Relaxed point defects in CdZn19Sn20N40 (P-4)

Each is one defect in a periodic cell, named by the atoms that it adds and removes. Nearby atoms may have rearranged, and its site needn't be the most stable one. Unless it was free, the lattice is the bulk crystal's, which may come from another functional.

One interstitial Cd atom (Cd2N40Sn20Zn19, charge +2), relaxed in r2SCAN:
81
Lattice="0 0 9.4468 10.7077 0 0 0 10.7077 0" pbc="T T T"
Zn 7.377 0.999 0.016
Zn 4.341 2.138 0.003
Zn 9.695 2.129 0.021
Cd 1.331 3.357 0.004
Zn 8.504 4.418 0.017
Zn 5.369 5.379 0.008
Zn 2.203 6.508 0.015
Zn 9.677 7.45 0.022
Zn 6.47 8.564 0.018
Zn 3.311 9.64 0.011
Cd 0.157 10.462 0.003
N 4.856 3.757 1.145
N 3.757 0.562 1.157
N 8.149 2.642 1.241
N 9.15 5.871 1.2
N 5.928 6.967 1.155
N 2.726 8.082 1.184
N 6.999 10.158 1.194
N 1.706 5.023 1.315
N 10.16 8.922 1.329
N 0.453 1.651 1.37
Sn 2.193 1.078 2.419
Sn 6.451 3.228 2.353
Sn 3.309 4.329 2.419
Sn 0.03 5.393 2.449
Sn 7.523 6.45 2.364
Sn 4.335 7.51 2.367
Sn 8.573 9.616 2.438
Sn 5.363 10.706 2.36
Sn 1.144 8.521 2.45
Sn 9.628 2.156 2.725
N 5.92 1.614 3.52
N 6.993 4.833 3.531
N 2.735 2.706 3.57
N 3.835 5.923 3.605
N 8.052 8.007 3.617
N 4.885 9.102 3.565
N 1.667 10.166 3.588
N 9.101 0.462 3.712
N 10.213 3.829 3.714
N 0.582 6.958 3.673
Zn 7.414 1.029 4.733
Zn 4.359 2.169 4.707
Zn 1.185 3.267 4.734
Zn 8.533 4.395 4.744
Zn 5.436 5.391 4.732
Zn 2.223 6.407 4.746
Zn 6.454 8.555 4.747
Zn 3.299 9.613 4.719
Zn 0.076 10.615 4.738
Zn 9.66 7.5 4.761
N 3.848 0.535 5.805
N 0.626 1.59 5.775
N 7.969 2.711 5.753
N 4.893 3.775 5.842
N 1.652 4.824 5.919
N 9.122 5.915 5.928
N 5.941 6.97 5.91
N 2.762 8.011 5.86
N 10.216 9.094 5.928
N 6.99 10.158 5.907
Sn 9.639 2.151 6.754
Sn 2.237 1.059 6.974
Sn 3.313 4.326 7.043
Sn 1.151 8.511 7.038
Sn 6.453 3.227 7.08
Sn 0.031 5.365 7.082
Sn 7.526 6.459 7.124
Sn 4.339 7.509 7.105
Sn 8.595 9.633 7.089
Sn 5.383 10.706 7.084
N 2.878 2.628 8.14
N 1.831 10.122 8.142
N 9.076 0.672 8.175
N 10.06 3.68 8.173
N 5.924 1.617 8.276
N 6.961 4.833 8.292
N 3.776 5.906 8.303
N 0.577 6.952 8.304
N 8.091 8.055 8.335
N 4.892 9.108 8.304

One interstitial Sn atom (CdN40Sn21Zn19, charge +4), loosely relaxed in r2SCAN:
81
Lattice="0 0 9.4468 10.7077 0 0 0 10.7077 0" pbc="T T T"
Cd 0.02 10.654 0.007
N 1.718 4.756 1.012
N 3.767 0.489 1.129
N 4.85 3.682 1.1
N 9.066 5.816 1.055
N 5.913 6.905 1.116
N 6.96 10.128 1.133
N 8.031 2.618 1.162
N 2.702 8.001 1.164
N 0.596 1.695 1.294
N 10.135 8.925 1.27
Sn 0.065 5.324 2.02
Sn 2.195 0.968 2.346
Sn 6.416 3.147 2.339
Sn 3.283 4.267 2.273
Sn 7.501 6.366 2.318
Sn 4.332 7.464 2.326
Sn 5.365 10.653 2.344
Sn 9.602 2.088 2.359
Sn 1.109 8.529 2.364
Sn 8.53 9.608 2.355
N 5.904 1.551 3.538
N 2.757 2.636 3.537
N 10.247 3.815 3.548
N 6.962 4.769 3.519
N 3.806 5.825 3.509
N 0.607 6.812 3.451
N 7.967 7.984 3.526
N 4.816 9.056 3.542
N 9.109 0.496 3.575
N 1.613 10.123 3.585
Zn 7.472 0.991 4.705
Zn 4.388 2.078 4.736
Sn 1.146 3.082 4.707
Zn 5.376 5.308 4.701
Zn 10.512 5.6 4.695
Zn 2.327 6.447 4.654
Zn 9.45 7.767 4.727
Zn 6.379 8.517 4.704
Zn 3.245 9.587 4.704
Zn 10.696 10.623 4.687
Zn 8.347 4.176 4.767
N 3.786 0.487 5.826
N 5.906 6.899 5.846
N 2.704 7.966 5.845
N 6.951 10.102 5.835
N 0.539 1.528 5.901
N 8 2.598 5.865
N 4.813 3.714 5.851
N 1.521 4.775 5.898
N 10.188 9.098 5.916
N 9.131 5.769 6.008
Sn 1.105 8.485 7.044
Sn 2.236 0.974 7.079
Sn 9.573 2.092 7.091
Sn 6.395 3.148 7.082
Sn 3.269 4.247 7.113
Sn 7.451 6.391 7.109
Sn 4.319 7.466 7.055
Sn 8.519 9.595 7.07
Sn 5.374 10.646 7.059
Sn 10.683 5.284 7.386
N 8.986 0.514 8.22
N 2.69 2.616 8.24
N 1.74 10.058 8.198
N 5.874 1.547 8.266
N 6.958 4.753 8.257
N 3.778 5.863 8.255
N 8.042 7.985 8.271
N 4.857 9.045 8.265
N 10.166 3.6 8.38
N 0.575 6.955 8.354
Zn 7.447 1.027 9.439
Zn 4.3 2.076 9.418
Zn 1.143 3.094 9.424
Zn 8.486 4.179 9.43
Zn 5.38 5.312 9.422
Zn 2.249 6.452 9.421
Zn 9.605 7.491 9.429
Zn 6.44 8.525 9.432
Zn 3.283 9.567 9.43

One interstitial Sn atom (CdN40Sn21Zn19, charge +2), loosely relaxed in r2SCAN:
81
Lattice="0 0 9.4468 10.7077 0 0 0 10.7077 0" pbc="T T T"
Cd 0.005 0.022 0.005
Zn 4.404 2.108 0.026
Zn 5.22 5.39 0.029
Zn 2.114 6.431 0
Zn 9.613 7.46 0.005
Zn 6.448 8.559 0.014
Zn 3.246 9.634 0.015
Sn 10.115 3.652 0.198
Zn 1.86 3.091 0.307
Zn 7.801 4.6 0.355
N 2.661 8.028 1.14
N 6.988 10.184 1.143
N 3.756 0.542 1.165
N 7.999 2.674 1.236
N 4.819 3.749 1.197
N 5.878 6.962 1.164
N 10.132 8.979 1.244
N 0.621 1.727 1.324
N 1.693 4.861 1.265
N 9.015 5.947 1.267
Sn 4.265 7.522 2.344
Sn 5.369 10.681 2.339
Sn 1.082 8.531 2.372
Sn 8.549 9.627 2.379
Sn 2.227 1.027 2.485
Sn 6.366 3.186 2.476
Sn 3.293 4.324 2.507
Sn 10.694 5.356 2.477
Sn 7.413 6.511 2.49
Sn 9.636 2.145 2.581
N 4.817 9.103 3.549
N 9.099 0.486 3.626
N 5.859 1.549 3.58
N 2.73 2.678 3.621
N 6.923 4.833 3.593
N 3.799 5.957 3.611
N 0.535 6.965 3.615
N 7.991 8.093 3.641
N 1.639 10.107 3.582
N 10.171 3.775 3.714
Zn 7.413 0.985 4.718
Zn 8.502 4.324 4.748
Zn 2.194 6.476 4.715
Zn 9.612 7.548 4.72
Zn 0.042 10.594 4.705
Zn 4.31 2.112 4.771
Zn 1.137 3.211 4.752
Zn 5.36 5.388 4.78
Zn 6.367 8.589 4.759
Zn 3.251 9.604 4.751
N 0.607 1.52 5.758
N 7.933 2.661 5.752
N 1.682 4.849 5.801
N 9.042 5.943 5.825
N 3.79 0.508 5.875
N 4.828 3.75 5.86
N 5.869 6.985 5.905
N 2.69 8.027 5.9
N 10.177 9.086 5.916
N 6.938 10.146 5.907
Sn 9.593 2.015 6.758
Sn 0.033 5.452 6.869
Sn 2.171 1.045 7.028
Sn 3.235 4.311 7.045
Sn 6.414 3.185 7.052
Sn 7.482 6.464 7.071
Sn 4.278 7.509 7.12
Sn 1.086 8.548 7.094
Sn 8.546 9.61 7.083
Sn 5.358 10.691 7.119
N 10.261 3.668 7.705
N 9.005 0.617 8.157
N 2.839 2.63 8.208
N 6.812 4.86 8.218
N 1.737 10.139 8.22
N 5.924 1.606 8.287
N 3.695 5.894 8.292
N 0.504 6.917 8.276
N 8.035 8.022 8.309
N 4.846 9.092 8.329
Zn 7.496 1.088 9.44

One interstitial Sn atom (CdN40Sn21Zn19, charge +3, atomic moments summing to 0.8 μB), loosely relaxed in r2SCAN:
81
Lattice="0 0 9.4468 10.7077 0 0 0 10.7077 0" pbc="T T T"
Cd 0.007 0.012 0.012
Zn 4.414 2.102 0.009
Zn 5.198 5.397 0.01
Zn 6.448 8.564 0.008
Zn 3.245 9.631 0.009
Zn 1.868 3.108 0.22
Zn 7.77 4.614 0.278
Sn 10.09 3.621 0.372
N 2.664 8.025 1.143
N 6.986 10.191 1.146
N 3.738 0.554 1.153
N 8.099 2.692 1.213
N 4.823 3.748 1.177
N 1.615 4.835 1.228
N 9.077 5.855 1.219
N 5.894 6.95 1.152
N 10.128 8.967 1.247
N 0.535 1.81 1.291
Sn 4.278 7.52 2.335
Sn 5.358 10.687 2.33
Sn 6.384 3.2 2.447
Sn 1.087 8.546 2.372
Sn 8.539 9.605 2.378
Sn 2.204 1.061 2.451
Sn 3.278 4.318 2.471
Sn 7.434 6.482 2.461
Sn 0.007 5.383 2.554
Sn 9.619 2.107 2.695
N 4.819 9.104 3.538
N 5.885 1.564 3.552
N 2.717 2.688 3.602
N 6.937 4.826 3.584
N 3.78 5.945 3.583
N 0.551 6.996 3.645
N 8.005 8.051 3.624
N 1.618 10.151 3.56
N 9.081 0.437 3.668
N 10.173 3.777 3.745
Zn 7.402 0.99 4.746
Zn 4.314 2.115 4.742
Zn 2.208 6.471 4.74
Zn 9.611 7.542 4.75
Zn 6.373 8.58 4.741
Zn 3.248 9.613 4.725
Zn 0.047 10.598 4.742
Zn 1.15 3.214 4.771
Zn 8.494 4.326 4.772
Zn 5.353 5.388 4.755
N 3.799 0.511 5.849
N 0.592 1.546 5.785
N 7.961 2.66 5.777
N 4.829 3.749 5.828
N 1.658 4.849 5.826
N 9.057 5.925 5.853
N 5.859 6.982 5.883
N 2.694 8.042 5.889
N 10.178 9.083 5.924
N 6.935 10.133 5.9
Sn 9.605 2.041 6.834
Sn 0.029 5.436 6.936
Sn 2.185 1.04 7.011
Sn 6.401 3.175 7.033
Sn 3.25 4.318 7.024
Sn 7.47 6.472 7.055
Sn 4.279 7.517 7.111
Sn 1.092 8.552 7.091
Sn 8.545 9.607 7.081
Sn 5.357 10.688 7.112
N 10.259 3.676 7.878
N 9.014 0.597 8.168
N 2.871 2.625 8.171
N 6.767 4.867 8.179
N 1.738 10.148 8.218
N 5.941 1.599 8.285
N 3.678 5.902 8.281
N 0.511 6.935 8.282
N 8.035 8.015 8.31
N 4.845 9.093 8.327
Zn 7.516 1.069 9.432
Zn 2.106 6.445 9.441
Zn 9.625 7.461 9.438

N in place of one Cd atom (N41Sn20Zn19, charge +1), loosely relaxed in r2SCAN:
80
Lattice="0 0 9.4468 10.7077 0 0 0 10.7077 0" pbc="T T T"
Zn 9.668 7.454 0.014
Zn 6.446 8.54 0.016
Zn 7.391 1.126 0.099
N 0.196 1.464 0.827
N 3.762 0.513 1.12
N 4.793 3.747 1.138
N 1.575 4.796 1.148
N 7.934 2.741 1.152
N 9.084 5.86 1.176
N 5.899 6.946 1.176
N 2.698 8.006 1.173
N 10.119 8.946 1.232
N 6.962 10.173 1.157
Sn 2.081 0.97 2.221
Sn 3.185 4.262 2.335
Sn 1.055 8.528 2.339
Sn 9.484 2.171 2.353
Sn 6.356 3.246 2.395
Sn 10.692 5.356 2.368
Sn 7.501 6.433 2.391
Sn 4.294 7.48 2.384
Sn 8.577 9.612 2.353
Sn 5.35 10.7 2.373
N 2.592 2.594 3.444
N 9.111 0.536 3.541
N 10.175 3.704 3.537
N 1.586 10.16 3.527
N 5.902 1.596 3.577
N 6.96 4.819 3.596
N 3.749 5.845 3.551
N 0.545 6.93 3.59
N 8.018 8.041 3.602
N 4.844 9.097 3.586
Zn 0.005 0.007 4.713
Zn 7.514 1.048 4.74
Zn 4.248 2.107 4.674
Zn 1.076 3.17 4.692
Zn 8.568 4.287 4.724
Zn 5.346 5.36 4.733
Zn 2.159 6.397 4.707
Zn 9.645 7.529 4.722
Zn 3.219 9.634 4.71
Zn 6.46 8.587 4.767
N 4.801 3.717 5.844
N 1.606 4.776 5.847
N 2.694 8 5.833
N 3.787 0.533 5.851
N 0.539 1.589 5.904
N 8.052 2.654 5.908
N 9.104 5.901 5.852
N 5.896 6.965 5.874
N 10.208 9.132 5.916
N 7.079 10.198 5.989
Sn 0.025 5.421 7.034
Sn 2.177 1.042 7.083
Sn 9.701 2.263 7.078
Sn 6.409 3.219 7.069
Sn 3.216 4.279 7.062
Sn 7.504 6.441 7.068
Sn 4.285 7.495 7.067
Sn 1.133 8.582 7.094
Sn 5.371 10.686 7.087
Sn 8.681 9.629 7.209
N 1.819 10.118 8.203
N 5.914 1.599 8.274
N 2.679 2.672 8.284
N 10.167 3.849 8.278
N 6.944 4.83 8.26
N 3.749 5.88 8.269
N 0.566 6.969 8.278
N 8.064 8.01 8.324
N 4.879 9.067 8.282
N 9.368 0.711 8.628
Zn 1.089 3.339 9.321
N 10.475 0.462 9.429
Zn 4.29 2.132 9.434
Zn 8.53 4.32 9.435
Zn 5.35 5.366 9.44
Zn 2.161 6.428 9.439
Zn 3.263 9.582 9.433

N in place of one Cd atom (N41Sn20Zn19, charge +3), loosely relaxed in r2SCAN:
80
Lattice="0 0 9.4468 10.7077 0 0 0 10.7077 0" pbc="T T T"
Zn 6.389 8.53 0.007
Zn 7.319 1.13 0.122
N 10.25 0.163 0.329
N 0.225 1.22 0.914
N 10.157 9.632 0.92
N 3.733 0.533 1.119
N 7.976 2.72 1.142
N 1.587 4.781 1.142
N 2.691 8.021 1.133
N 6.895 10.186 1.15
N 4.804 3.755 1.153
N 9.098 5.942 1.16
N 5.88 6.95 1.177
Sn 2.106 0.991 2.286
Sn 3.192 4.264 2.35
Sn 10.706 5.373 2.329
Sn 1.11 8.634 2.289
Sn 5.294 0.012 2.392
Sn 9.514 2.168 2.375
Sn 6.375 3.244 2.394
Sn 7.485 6.433 2.375
Sn 4.281 7.487 2.383
Sn 8.459 9.713 2.384
N 2.588 2.615 3.48
N 10.19 3.731 3.518
N 0.496 7.042 3.469
N 8.07 8.067 3.539
N 9.09 0.556 3.576
N 5.903 1.604 3.582
N 6.988 4.819 3.591
N 3.72 5.865 3.554
N 4.826 9.099 3.588
N 1.566 10.178 3.559
Zn 4.253 2.109 4.703
Zn 1.06 3.178 4.716
Zn 8.594 4.267 4.742
Zn 5.333 5.353 4.711
Zn 2.123 6.448 4.685
Zn 9.66 7.534 4.718
Zn 6.452 8.594 4.747
Zn 3.213 9.618 4.745
Zn 10.684 0.014 4.753
Zn 7.487 1.091 4.779
N 4.818 3.722 5.842
N 1.592 4.814 5.83
N 9.115 5.906 5.847
N 5.897 6.972 5.839
N 2.665 8.007 5.845
N 3.769 0.527 5.859
N 0.535 1.588 5.926
N 10.191 9.126 5.928
N 8.093 2.632 5.969
N 7.056 10.198 5.971
Sn 3.214 4.285 7.036
Sn 0.018 5.397 7.045
Sn 7.477 6.405 7.041
Sn 4.281 7.489 7.049
Sn 2.172 1.026 7.111
Sn 6.417 3.215 7.078
Sn 1.126 8.6 7.117
Sn 5.357 10.69 7.087
Sn 9.726 2.186 7.172
Sn 8.62 9.561 7.171
N 5.905 1.599 8.276
N 2.686 2.681 8.27
N 10.168 3.823 8.313
N 6.943 4.825 8.27
N 3.747 5.88 8.254
N 0.551 6.975 8.293
N 8.009 7.983 8.313
N 4.853 9.069 8.265
N 1.707 10.149 8.281
N 9.416 0.443 8.74
Zn 1.116 3.326 9.309
Zn 9.606 7.375 9.32
Zn 4.28 2.17 9.434
Zn 8.53 4.334 9.438
Zn 5.333 5.367 9.435
Zn 2.169 6.401 9.423
Zn 3.244 9.611 9.4

N in place of one Cd atom (N41Sn20Zn19, charge -1), loosely relaxed in r2SCAN:
80
Lattice="0 0 9.4468 10.7077 0 0 0 10.7077 0" pbc="T T T"
N 10.278 0.14 0.193
Zn 7.276 1.134 0.206
N 3.737 0.544 1.144
N 4.811 3.76 1.116
N 1.597 4.859 1.107
N 9.085 5.836 1.113
N 5.904 6.983 1.119
N 2.674 8.044 1.128
N 8.007 2.704 1.204
N 6.925 10.155 1.22
N 0.599 1.899 1.339
N 10.061 8.828 1.328
Sn 3.186 4.288 2.312
Sn 10.706 5.363 2.334
Sn 7.503 6.427 2.327
Sn 4.279 7.494 2.317
Sn 2.134 1.099 2.358
Sn 9.631 2.191 2.425
Sn 6.384 3.255 2.372
Sn 1.067 8.548 2.352
Sn 8.548 9.605 2.425
Sn 5.299 10.699 2.39
N 5.86 1.625 3.536
N 3.757 5.883 3.519
N 1.63 10.167 3.527
N 9.092 0.542 3.576
N 2.722 2.706 3.564
N 10.146 3.817 3.608
N 6.929 4.853 3.555
N 0.571 6.924 3.574
N 7.987 7.989 3.605
N 4.79 9.076 3.556
Zn 7.449 1.095 4.681
Zn 4.287 2.175 4.723
Zn 1.098 3.247 4.686
Zn 8.537 4.335 4.714
Zn 5.331 5.378 4.718
Zn 2.163 6.398 4.706
Zn 9.654 7.454 4.693
Zn 6.383 8.529 4.714
Zn 3.198 9.621 4.724
Zn 0.043 10.692 4.673
N 3.77 0.557 5.84
N 0.589 1.617 5.785
N 7.987 2.714 5.805
N 2.685 7.998 5.849
N 10.205 9.065 5.79
N 6.915 10.17 5.795
N 4.823 3.768 5.891
N 1.616 4.815 5.884
N 9.091 5.898 5.89
N 5.872 6.957 5.895
Sn 9.597 1.987 6.929
Sn 8.623 9.78 6.934
Sn 5.351 10.702 7.048
Sn 2.138 1.048 7.051
Sn 6.444 3.254 7.069
Sn 3.211 4.287 7.091
Sn 10.686 5.292 7.065
Sn 7.511 6.502 7.078
Sn 4.27 7.513 7.088
Sn 1.065 8.547 7.055
N 10.125 3.617 8.202
N 0.509 6.924 8.248
N 8.069 8.165 8.213
N 1.703 10.12 8.162
N 5.932 1.606 8.26
N 2.677 2.662 8.263
N 6.981 4.862 8.27
N 3.745 5.9 8.285
N 4.843 9.115 8.282
N 9.261 0.469 9.224
Zn 4.262 2.136 9.426
Zn 1.041 3.21 9.398
Zn 8.579 4.238 9.408
Zn 5.366 5.376 9.421
Zn 2.119 6.453 9.416
Zn 9.616 7.494 9.401
Zn 6.458 8.602 9.414
Zn 3.175 9.661 9.413

N in place of one Cd atom (N41Sn20Zn19, charge +2, atomic moments summing to 0.8 μB), loosely relaxed in r2SCAN:
80
Lattice="0 0 9.4468 10.7077 0 0 0 10.7077 0" pbc="T T T"
Zn 6.397 8.542 0.015
Zn 7.402 1.11 0.101
N 10.301 0.148 0.305
N 0.231 1.26 0.953
N 10.151 9.588 0.952
N 3.733 0.527 1.12
N 4.802 3.75 1.149
N 1.576 4.769 1.139
N 2.686 8.015 1.127
N 7.976 2.733 1.158
N 9.097 5.953 1.158
N 5.876 6.948 1.176
N 6.893 10.182 1.161
Sn 2.088 0.999 2.262
Sn 3.189 4.263 2.341
Sn 10.7 5.374 2.333
Sn 1.086 8.645 2.259
Sn 5.301 0.013 2.389
Sn 9.527 2.16 2.375
Sn 6.379 3.245 2.39
Sn 7.483 6.438 2.379
Sn 4.274 7.49 2.38
Sn 8.483 9.714 2.377
N 2.586 2.615 3.472
N 10.18 3.74 3.527
N 0.495 7.049 3.461
N 8.059 8.069 3.544
N 1.569 10.18 3.545
N 9.075 0.562 3.594
N 5.893 1.611 3.582
N 6.981 4.823 3.598
N 3.717 5.865 3.551
N 4.827 9.099 3.588
Zn 10.687 0.011 4.741
Zn 4.248 2.118 4.693
Zn 1.052 3.179 4.715
Zn 8.587 4.263 4.749
Zn 5.336 5.358 4.713
Zn 2.118 6.448 4.678
Zn 9.649 7.537 4.719
Zn 6.458 8.602 4.748
Zn 3.204 9.63 4.723
Zn 7.487 1.089 4.778
N 4.816 3.726 5.845
N 1.59 4.813 5.829
N 5.897 6.975 5.843
N 2.671 8.008 5.838
N 3.777 0.528 5.854
N 0.54 1.589 5.922
N 9.11 5.907 5.851
N 10.191 9.12 5.922
N 8.093 2.635 5.978
N 7.059 10.198 5.977
Sn 3.21 4.282 7.042
Sn 4.279 7.492 7.049
Sn 2.176 1.026 7.098
Sn 6.419 3.216 7.085
Sn 0.009 5.378 7.05
Sn 7.482 6.422 7.05
Sn 1.122 8.587 7.102
Sn 5.364 10.697 7.089
Sn 9.721 2.148 7.187
Sn 8.641 9.597 7.189
N 5.92 1.597 8.287
N 2.69 2.673 8.269
N 10.169 3.803 8.315
N 6.944 4.834 8.273
N 3.744 5.88 8.254
N 0.546 6.965 8.288
N 8.011 8.003 8.315
N 4.854 9.072 8.264
N 1.723 10.136 8.254
N 9.335 0.468 8.735
Zn 1.102 3.271 9.332
Zn 9.613 7.418 9.336
Zn 4.292 2.148 9.434
Zn 8.534 4.328 9.442
Zn 5.335 5.363 9.436
Zn 2.157 6.399 9.422
Zn 3.25 9.608 9.401

N in place of one Zn atom (CdN41Sn20Zn18, charge +1), loosely relaxed in r2SCAN:
80
Lattice="0 0 9.4468 10.7077 0 0 0 10.7077 0" pbc="T T T"
Zn 1.101 3.225 0.023
Zn 2.143 6.451 0.002
Zn 9.625 7.465 0.005
Zn 3.249 9.66 0.004
Cd 0.045 0.065 0.072
N 8.078 2.658 1.138
N 9.082 5.832 1.125
N 5.896 6.914 1.117
N 2.679 8.049 1.139
N 6.988 10.132 1.12
N 3.78 0.554 1.206
N 4.818 3.719 1.174
N 1.633 4.831 1.181
N 10.143 8.978 1.245
N 0.725 1.782 1.403
Sn 3.272 4.399 2.347
Sn 7.498 6.41 2.337
Sn 4.314 7.55 2.303
Sn 5.42 0.001 2.371
Sn 9.651 2.147 2.414
Sn 6.455 3.173 2.359
Sn 10.694 5.359 2.351
Sn 1.091 8.556 2.387
Sn 8.554 9.614 2.386
Sn 2.301 1.08 2.549
N 6.095 1.543 3.48
N 3.743 5.982 3.544
N 4.844 9.097 3.548
N 9.167 0.497 3.568
N 10.174 3.774 3.588
N 6.94 4.811 3.552
N 0.528 6.945 3.566
N 8.014 7.994 3.571
N 1.643 10.149 3.61
N 2.961 2.861 3.924
Zn 5.353 5.464 4.608
Zn 7.534 1.013 4.711
N 4.075 2.629 4.722
Zn 8.542 4.303 4.714
Zn 2.12 6.438 4.714
Zn 9.628 7.475 4.72
Zn 6.418 8.535 4.716
Zn 3.254 9.579 4.737
Zn 0.024 10.675 4.739
Zn 0.969 3.29 4.821
N 4.493 3.633 5.564
N 8.023 2.669 5.82
N 3.727 0.399 5.904
N 0.54 1.612 5.86
N 1.518 4.88 5.894
N 9.071 5.882 5.882
N 5.856 6.915 5.883
N 2.681 7.981 5.883
N 10.185 9.075 5.883
N 6.964 10.127 5.865
Sn 2.179 1.056 7.025
Sn 6.36 3.112 6.953
Sn 5.342 10.664 7.049
Sn 9.62 2.146 7.052
Sn 3.066 4.321 7.097
Sn 10.639 5.382 7.127
Sn 7.464 6.393 7.075
Sn 4.276 7.496 7.099
Sn 1.089 8.554 7.077
Sn 8.56 9.599 7.065
N 9.001 0.561 8.207
N 5.841 1.592 8.246
N 6.882 4.722 8.181
N 1.716 10.146 8.225
N 2.678 2.671 8.26
N 10.185 3.721 8.295
N 3.755 5.853 8.276
N 0.54 6.964 8.311
N 8.04 7.984 8.273
N 4.85 9.071 8.309
Zn 7.467 1.069 9.437
Zn 4.266 2.13 9.441
Zn 8.536 4.227 9.404
Zn 5.363 5.305 9.421
Zn 6.458 8.538 9.431

N in place of one Zn atom (CdN41Sn20Zn18, charge +3), loosely relaxed in r2SCAN:
80
Lattice="0 0 9.4468 10.7077 0 0 0 10.7077 0" pbc="T T T"
Zn 5.383 5.383 -0.001
Zn 4.408 2.081 0.103
N 1.552 3.087 0.364
N 1.63 4.357 0.936
N 0.874 2.051 1
N 3.792 0.484 1.143
N 8.039 2.674 1.118
N 4.866 3.73 1.136
N 9.085 5.87 1.126
N 5.9 6.969 1.16
N 2.672 7.968 1.16
N 10.156 9.023 1.223
N 6.982 10.171 1.15
Sn 9.636 2.231 2.331
Sn 10.665 5.294 2.298
Sn 2.289 1.04 2.415
Sn 6.466 3.202 2.376
Sn 3.328 4.221 2.396
Sn 7.493 6.43 2.368
Sn 4.296 7.485 2.358
Sn 1.081 8.522 2.365
Sn 8.566 9.633 2.379
Sn 5.402 10.669 2.38
N 9.174 0.587 3.497
N 3.721 5.861 3.54
N 0.574 6.858 3.501
N 1.592 10.181 3.532
N 5.866 1.606 3.556
N 2.69 2.673 3.589
N 10.194 3.754 3.575
N 6.933 4.82 3.57
N 8.032 8.03 3.572
N 4.789 9.095 3.577
Zn 0.011 0.026 4.717
Zn 7.49 1.091 4.693
Zn 1.086 3.227 4.749
Zn 8.54 4.314 4.728
Zn 5.327 5.329 4.747
Zn 2.139 6.381 4.727
Zn 9.644 7.469 4.689
Zn 6.413 8.539 4.71
Zn 3.207 9.634 4.744
Zn 4.309 2.141 4.767
N 7.965 2.696 5.812
N 9.101 5.909 5.842
N 5.877 6.934 5.848
N 2.679 8.004 5.841
N 10.185 9.107 5.827
N 6.938 10.179 5.813
N 3.709 0.586 5.923
N 0.526 1.635 5.902
N 1.586 4.802 5.928
N 4.716 3.73 5.958
Sn 9.571 2.212 7.047
Sn 1.06 8.516 7.029
Sn 8.544 9.625 7.011
Sn 2.068 1.03 7.108
Sn 6.405 3.231 7.077
Sn 10.646 5.324 7.107
Sn 7.496 6.426 7.054
Sn 4.302 7.511 7.052
Sn 5.358 10.701 7.065
Sn 3.153 4.36 7.17
N 8.96 0.585 8.168
N 10.058 3.763 8.247
N 1.718 10.08 8.23
N 5.837 1.619 8.265
N 6.921 4.839 8.263
N 3.769 5.931 8.315
N 0.521 6.945 8.288
N 8.037 8.036 8.25
N 4.854 9.091 8.268
N 2.373 2.787 8.734
Zn 2.162 6.503 9.337
Cd 10.689 0.045 9.413
Zn 7.457 1.065 9.425
Zn 8.531 4.287 9.388
Zn 9.611 7.487 9.42
Zn 6.455 8.559 9.429
Zn 3.264 9.57 9.434

N in place of one Zn atom (CdN41Sn20Zn18, charge -1), loosely relaxed in r2SCAN:
80
Lattice="0 0 9.4468 10.7077 0 0 0 10.7077 0" pbc="T T T"
N 4.923 5.494 0.197
Zn 1.919 6.518 0.208
N 3.726 0.48 1.118
N 8.032 2.677 1.138
N 9.09 5.87 1.145
N 6.959 10.209 1.113
N 0.594 1.76 1.224
N 1.579 4.83 1.221
N 2.654 8.071 1.214
N 10.125 8.978 1.22
N 4.703 3.468 1.318
N 5.962 7.249 1.329
Sn 5.352 0.008 2.329
Sn 6.416 3.195 2.343
Sn 2.176 1.087 2.367
Sn 9.622 2.159 2.363
Sn 3.198 4.251 2.416
Sn 10.655 5.344 2.395
Sn 7.492 6.445 2.352
Sn 4.287 7.54 2.416
Sn 1.046 8.583 2.422
Sn 8.519 9.624 2.353
N 9.111 0.523 3.533
N 6.975 4.812 3.516
N 5.927 1.571 3.56
N 2.653 2.656 3.63
N 10.137 3.744 3.589
N 3.753 5.89 3.562
N 0.516 6.952 3.571
N 8.056 8.036 3.59
N 4.794 9.164 3.594
N 1.581 10.209 3.57
Zn 10.688 0.023 4.721
Zn 7.503 1.044 4.704
Zn 4.321 2.113 4.687
Zn 1.036 3.187 4.719
Zn 8.537 4.298 4.726
Zn 5.399 5.332 4.673
Zn 2.113 6.413 4.681
Zn 9.631 7.511 4.728
Zn 6.424 8.583 4.685
Zn 3.201 9.684 4.71
N 8.019 2.661 5.819
N 4.856 3.716 5.798
N 1.569 4.811 5.814
N 5.945 6.955 5.796
N 2.659 8.045 5.777
N 3.762 0.551 5.856
N 0.521 1.604 5.885
N 9.12 5.909 5.858
N 10.179 9.116 5.876
N 6.948 10.157 5.853
Sn 3.28 4.428 6.944
Sn 4.251 7.333 6.932
Sn 2.187 1.161 7.037
Sn 9.609 2.183 7.044
Sn 1.109 8.585 7.024
Sn 8.544 9.624 7.048
Sn 6.419 3.191 7.057
Sn 10.705 5.345 7.053
Sn 7.489 6.389 7.066
Sn 5.331 10.641 7.058
N 8.97 0.586 8.181
N 5.841 1.569 8.243
N 2.71 2.809 8.21
N 7.062 4.752 8.174
N 4.796 8.961 8.197
N 1.762 10.175 8.164
N 10.197 3.751 8.277
N 0.583 6.965 8.252
N 8.041 8.016 8.258
N 3.909 5.834 9.23
Cd 0.013 0.014 9.423
Zn 7.448 1.103 9.418
Zn 4.253 2.13 9.398
Zn 1.111 3.277 9.414
Zn 8.533 4.28 9.416
Zn 9.614 7.458 9.423
Zn 6.415 8.567 9.396
Zn 3.255 9.583 9.406
